Relaxed crystal structures

SrMgS2 (R-3m), relaxed in r2SCAN:
{"group": "R-3m", "cell": {"a": 3.978, "c": 19.528}, "sites": [["Sr", "3a", 0, 0, 0], ["Mg", "3b", 0, 0, 0.5], ["S", "6c", 0, 0, 0.2388]]}

SrHfS3 (Pm-3m), relaxed in r2SCAN:
{"group": "Pm-3m", "cell": {"a": 4.957}, "sites": [["Sr", "1a", 0, 0, 0], ["Hf", "1b", 0.5, 0.5, 0.5], ["S", "3c", 0, 0.5, 0.5]]}

SrYAsS (R3m), relaxed in r2SCAN:
{"group": "R3m", "cell": {"a": 4.182, "c": 20.847}, "sites": [["Sr", "3a", 0, 0, 0], ["Y", "3a", 0, 0, 0.5018], ["As", "3a", 0, 0, 0.2415], ["S", "3a", 0, 0, 0.7569]]}

SrRuS2 (R-3m), relaxed in r2SCAN:
{"group": "R-3m", "cell": {"a": 3.871, "c": 17.467}, "sites": [["Sr", "3a", 0, 0, 0], ["Ru", "3b", 0, 0, 0.5], ["S", "6c", 0, 0, 0.2275]]}

SrHfS2 (P63/mmc), relaxed in r2SCAN:
{"group": "P6_3/mmc", "cell": {"a": 3.725, "c": 13.841}, "sites": [["Sr", "2a", 0, 0, 0], ["Hf", "2d", "1/3", "2/3", 0.75], ["S", "4f", "1/3", "2/3", 0.1394]]}

SrTaAsS (P63mc), relaxed in r2SCAN:
{"group": "P6_3mc", "cell": {"a": 3.701, "c": 14.175}, "sites": [["Sr", "2a", 0, 0, 0], ["Ta", "2b", "1/3", "2/3", 0.7422], ["S", "2b", "1/3", "2/3", 0.1399], ["As", "2b", "1/3", "2/3", 0.3513]]}

MgTaAsS (P63mc), no spin, relaxed in r2SCAN:
{"group": "P6_3mc", "cell": {"a": 3.481, "c": 13.292}, "sites": [["Mg", "2a", 0, 0, 0], ["Ta", "2b", "1/3", "2/3", 0.7445], ["S", "2b", "1/3", "2/3", 0.125], ["As", "2b", "1/3", "2/3", 0.3684]]}

SrYAsS (P4/mmm), relaxed in r2SCAN:
{"group": "P4/mmm", "cell": {"a": 4.164, "c": 6.007}, "sites": [["Y", "1a", 0, 0, 0], ["As", "1c", 0.5, 0.5, 0], ["S", "1b", 0, 0, 0.5], ["Sr", "1d", 0.5, 0.5, 0.5]]}
